Relaxed structures: P3121 GaPO4(10-12) on P3121 GeO2(10-11)

1 cell of GaPO4(10-12) on 2 of GeO2(10-11), with [1-210] along [1-210]; the film is strained by +2.2% and +1.8% in the plane and −1.0% along its normal. The learned potential PET-MAD placed the film on the substrate, for up to three pairs of terminations. DFT then relaxed up to 6 Å on each side of the interface, with the rest of the substrate held and the rest of the film rigid, and the same atoms of each slab alone.

The interface (18 Ga, 36 Ge, 144 O and 18 P atoms), relaxed in r2SCAN+rVV10:
216
Lattice="4.9275 0 0 0 14.1621 0 0 0 53.76" pbc="T T F"
O 1.524 1.927 6.789
O 3.988 9.008 6.789
O 4.482 4.033 7.498
O 2.019 11.114 7.498
Ge 0.605 2.662 7.939
Ge 3.069 9.743 7.939
O 2.32 5.785 8.084
O 4.783 12.866 8.084
Ge 3.925 5.257 8.536
Ge 1.462 12.338 8.536
O 4.749 6.808 8.633
O 2.285 13.889 8.633
O 4.391 1.62 8.944
Ge 1.492 7.062 8.887
O 1.927 8.701 8.944
Ge 3.956 14.143 8.887
O 1.402 3.348 9.425
O 3.866 10.428 9.425
O 3.895 4.797 10.245
O 1.431 11.878 10.245
O 1.803 6.716 10.841
O 4.267 13.797 10.841
Ge 1.156 2.746 11.018
Ge 3.62 9.827 11.018
O 2.004 1.218 11.317
O 4.468 8.299 11.317
Ge 2.807 5.279 11.48
Ge 0.343 12.361 11.48
O 4.503 2.464 11.704
O 2.039 9.545 11.704
Ge 3.618 1 11.906
Ge 1.154 8.081 11.906
O 1.726 4.053 12.05
O 4.19 11.134 12.05
O 3.76 5.784 12.837
O 1.296 12.865 12.837
O 3.76 0.464 13.548
O 1.296 7.545 13.548
O 1.726 2.195 14.335
O 4.19 9.276 14.335
Ge 3.564 5.299 14.509
Ge 1.1 12.38 14.509
O 4.369 3.769 14.799
O 1.905 10.85 14.799
Ge 2.727 0.869 14.895
Ge 0.264 7.95 14.895
O 1.905 5.05 14.991
O 4.369 12.131 14.991
Ge 1.1 3.521 15.28
Ge 3.564 10.602 15.28
O 4.19 6.625 15.455
O 1.726 13.706 15.455
O 3.76 1.275 16.242
O 1.296 8.356 16.242
O 1.296 3.035 16.953
O 3.76 10.116 16.953
O 4.19 4.766 17.74
O 1.726 11.847 17.74
Ge 3.564 0.789 17.915
Ge 1.1 7.871 17.915
O 1.905 6.341 18.204
O 4.369 13.422 18.204
Ge 0.264 3.441 18.3
Ge 2.727 10.522 18.3
O 1.905 0.541 18.396
O 4.369 7.622 18.396
Ge 3.564 6.092 18.686
Ge 1.1 13.173 18.686
O 4.19 2.115 18.86
O 1.726 9.196 18.86
O 1.296 3.846 19.647
O 3.76 10.927 19.647
O 3.76 5.607 20.358
O 1.296 12.688 20.358
O 1.739 7.365 21.227
O 4.216 0.284 21.276
Ge 1.171 3.345 21.326
Ge 3.605 10.434 21.32
O 2.016 1.849 21.643
Ge 2.755 6.032 21.712
O 4.42 8.934 21.695
Ge 0.301 13.103 21.713
O 1.96 10.191 21.843
O 4.464 3.104 21.878
Ge 1.142 8.683 22.205
Ge 3.634 1.61 22.255
O 1.786 4.683 22.266
O 4.268 11.744 22.264
O 3.834 6.436 23.017
O 1.46 13.516 22.953
O 3.915 1.147 23.944
O 1.382 8.224 23.877
O 1.849 2.676 24.442
Ge 1.223 12.971 24.583
Ge 3.64 5.857 24.651
O 4.412 4.286 24.816
O 1.986 11.407 24.818
O 4.289 9.765 24.932
O 4.457 12.735 24.861
O 1.969 5.596 25.081
Ge 2.783 1.43 25.259
Ge 1.149 4.055 25.275
Ge 0.435 8.417 25.336
Ge 3.632 11.287 25.351
O 1.816 0.035 25.659
O 4.301 7.067 25.695
O 1.445 8.532 26.734
O 3.647 1.655 26.836
O 1.291 3.493 26.88
O 3.506 11.662 27.074
O 3.932 4.94 27.985
O 0.907 11.765 28.004
Ga 2.295 4.139 28.193
O 4.355 9.72 28.304
P 4.425 11.223 28.256
P 3.325 1.368 28.362
Ga 0.726 8.436 28.398
O 2.463 0.119 28.455
O 2.597 2.54 29.003
O 4.568 7.111 29.045
Ga 2.11 12.627 29.105
O 4.64 1.248 29.155
O 1.244 5.232 29.184
P 4.683 5.594 29.164
O 3.739 11.859 29.459
O 1.792 9.055 29.736
O 4.057 5.07 30.465
O 1.345 12.321 30.694
Ga 4.704 1.49 31.022
P 2.259 8.6 31.12
O 3.744 8.96 31.246
O 2.026 7.088 31.251
O 1.429 2.143 31.369
O 4.439 13.906 31.46
Ga 3.056 5.719 31.85
P 0.536 12.848 31.873
O 1.5 9.329 32.242
O 3.697 2.373 32.297
P 2.233 2.776 32.517
O 2.096 4.309 32.482
Ga 4.706 9.857 32.502
O 4.679 11.687 32.473
O 1.531 13.492 32.842
O 4.123 6.482 33.116
O 1.663 2.283 33.849
O 3.995 9.43 34.121
P 4.697 5.984 34.445
O 4.556 4.451 34.476
O 1.232 6.444 34.512
O 2.212 11.231 34.492
Ga 2.243 13.062 34.46
O 3.94 13.707 34.646
Ga 0.641 3.086 35.134
P 3.11 10.163 35.134
O 3.941 6.62 35.621
P 4.697 0.182 35.822
O 4.56 1.715 35.787
Ga 2.242 7.263 35.806
O 2.215 9.094 35.778
O 1.229 13.88 35.753
O 3.994 10.898 36.147
O 1.659 3.888 36.421
O 4.126 13.851 37.154
O 1.532 6.836 37.426
P 2.234 3.39 37.75
O 2.093 1.857 37.781
O 3.695 3.85 37.816
O 4.676 8.638 37.797
Ga 4.707 10.468 37.765
O 1.476 11.114 37.951
Ga 3.105 0.492 38.439
P 0.646 7.569 38.439
O 1.478 4.027 38.926
Ga 4.706 4.669 39.111
O 4.679 6.5 39.082
O 3.693 11.286 39.058
P 2.233 11.751 39.127
O 2.096 13.283 39.092
O 1.531 8.304 39.452
O 4.123 1.294 39.726
O 1.663 11.258 40.459
O 3.995 4.242 40.731
P 4.697 0.797 41.055
O 1.232 1.256 41.121
O 2.212 6.044 41.102
Ga 2.243 7.874 41.07
O 4.556 13.425 41.086
O 3.975 8.589 41.221
Ga 0.708 12.128 41.722
P 3.108 4.961 41.772
O 3.885 1.363 42.242
O 2.175 3.891 42.371
P 4.7 9.209 42.42
O 4.652 10.733 42.384
Ga 2.2 2.083 42.468
O 1.304 8.773 42.473
O 3.95 5.685 42.797
O 1.872 12.914 42.9
O 4.074 8.716 43.717
O 1.225 1.58 43.969
P 2.543 12.497 44.236
O 4.013 12.959 44.225
Ga 2.427 9.176 44.343
O 1.229 6.121 44.424
O 2.434 10.985 44.397
O 4.552 3.531 44.52
Ga 4.501 5.377 44.556
Ga 0.312 0.049 44.83
P 0.64 2.605 45.215
O 1.754 13.19 45.352
O 3.412 6.378 45.584
O 1.753 8.247 45.642
P 1.895 6.63 45.757
O 4.738 1.423 45.871
O 1.753 3.202 45.935
O 1.227 6.194 46.981

The strained slab of P3121 GaPO4(10-12) alone (18 Ga, 72 O and 18 P atoms), relaxed in r2SCAN+rVV10:
108
Lattice="4.9275 0 0 0 14.1621 0 0 0 33.6" pbc="T T F"
O 3.409 11.731 7.003
O 4.468 0.341 7.293
O 2.412 1.978 7.298
O 4.254 9.405 7.646
O 0.921 11.308 7.737
O 4.254 4.425 7.842
P 4.377 10.99 7.886
P 3.296 0.855 7.985
Ga 2.821 3.388 8.329
Ga 2.282 12.192 8.606
O 0.063 6.625 8.731
O 2.342 14.041 8.686
O 1.596 4.626 8.945
P 0.135 5.114 8.943
Ga 4.914 8.412 8.931
O 3.793 1.921 9.236
O 3.835 11.234 9.32
O 1.66 8.888 9.508
O 4.423 4.749 10.303
O 1.558 11.99 10.377
Ga 4.739 1.396 10.74
O 2.201 6.867 10.838
P 2.284 8.389 10.806
O 3.836 8.766 10.766
O 4.697 13.759 10.853
O 1.496 2.116 10.958
P 0.72 12.678 11.413
Ga 3.247 5.507 11.476
O 1.579 9.037 12.001
O 3.766 2.253 12.059
P 2.304 2.687 12.143
O 2.168 4.22 12.108
Ga 4.777 9.768 12.127
O 4.75 11.598 12.098
O 1.602 13.402 12.468
O 4.194 6.393 12.742
O 1.734 2.194 13.475
O 4.067 9.341 13.747
O 4.628 4.362 14.102
P 4.769 5.895 14.071
O 1.303 6.355 14.137
O 2.283 11.142 14.118
Ga 2.314 12.973 14.086
O 4.011 13.618 14.272
Ga 0.713 2.996 14.76
P 3.181 10.074 14.76
O 4.013 6.531 15.246
P 4.768 0.093 15.447
O 4.631 1.626 15.413
Ga 2.314 7.174 15.432
O 2.286 9.004 15.403
O 1.301 13.791 15.379
O 4.066 10.809 15.772
O 1.73 3.799 16.047
O 4.197 13.762 16.779
O 1.603 6.747 17.052
O 2.164 1.768 17.407
P 2.305 3.301 17.375
O 3.767 3.761 17.442
O 4.747 8.549 17.422
Ga 4.778 10.379 17.391
O 1.547 11.024 17.577
Ga 3.176 0.403 18.064
P 0.717 7.48 18.065
O 1.549 3.938 18.551
Ga 4.777 4.58 18.737
O 4.75 6.411 18.708
O 3.764 11.197 18.683
O 2.168 13.194 18.718
P 2.304 11.662 18.752
O 1.602 8.215 19.077
O 4.194 1.205 19.351
O 1.734 11.168 20.084
O 4.067 4.153 20.357
P 4.769 0.708 20.68
O 1.303 1.167 20.747
O 2.283 5.955 20.727
Ga 2.314 7.785 20.696
O 4.628 13.336 20.711
O 4.046 8.5 20.846
Ga 0.779 12.039 21.348
P 3.179 4.872 21.397
O 3.956 1.274 21.867
O 2.246 3.802 21.997
P 4.771 9.12 22.045
O 4.724 10.644 22.01
Ga 2.271 1.994 22.093
O 1.375 8.684 22.098
O 4.021 5.596 22.422
O 1.944 12.825 22.526
O 4.146 8.626 23.342
O 1.296 1.491 23.594
P 2.614 12.408 23.861
O 4.085 12.87 23.85
Ga 2.498 9.087 23.968
O 2.505 10.896 24.022
O 4.623 3.442 24.145
O 1.3 6.032 24.05
Ga 4.572 5.288 24.181
Ga 0.384 14.122 24.455
P 0.712 2.516 24.84
O 1.825 13.101 24.978
O 3.483 6.288 25.21
O 1.825 8.157 25.268
P 1.966 6.541 25.383
O 4.809 1.334 25.497
O 1.825 3.113 25.56
O 1.298 6.105 26.607
